Relaxed structures: Au4Al with Pt on 3 of 16 Au sites and Sn on 1 of 4 Al sites

The cell and atoms relaxed within their starting symmetry. The learned potential PET-MAD chose the sites of any additives.

The crystal (Al3Au13Pt3Sn), relaxed in r2SCAN:
{"group": "R3", "cell": {"a": 9.868, "c": 12.098}, "sites": [["Al", "9b", 0.0364, 0.5884, 0.7719], ["Au", "3a", 0, 0, 0.0719], ["Au", "9b", 0.001, 0.8305, 0.8734], ["Au", "9b", 0.0519, 0.1993, 0.4867], ["Au", "9b", 0.0931, 0.3496, 0.7097], ["Au", "9b", 0.1957, 0.0606, 0.2671], ["Pt", "9b", 0.1151, 0.7433, 0.3063], ["Sn", "3a", 0, 0, 0.6828]]}
